Relaxed structures from a DFT study of the gas-phase oxidative addition Mo(C6H6)(CO)2 + SiH4 → MoH(C6H6)(SiH3)(CO)2

They can include metastable forms and fragments. Learned potentials proposed many of the starting structures.

A free molecule (8 C, 10 H, 1 Mo, 2 O and 1 Si atoms, singlet), relaxed in ωB97X-D3(BJ):
22
pbc="F F F"
Mo 0.244 -0.357 0.355
C -1.023 -1.222 -1.442
H -0.754 -2.056 -2.092
C -0.557 0.09 -1.744
H 0.052 0.266 -2.631
C -0.914 1.182 -0.903
H -0.602 2.196 -1.158
C -1.698 0.946 0.256
H -1.945 1.778 0.918
C -2.067 -0.367 0.61
H -2.624 -0.55 1.53
C -1.735 -1.459 -0.258
H -2.037 -2.474 0.003
C 1.933 -1.082 -0.326
O 2.915 -1.505 -0.761
C 0.631 -1.509 1.932
O 0.855 -2.167 2.846
H 0.721 0.746 1.592
Si 1.868 1.54 0.374
H 2.358 1.745 -1.03
H 3.097 1.39 1.199
H 1.281 2.87 0.73
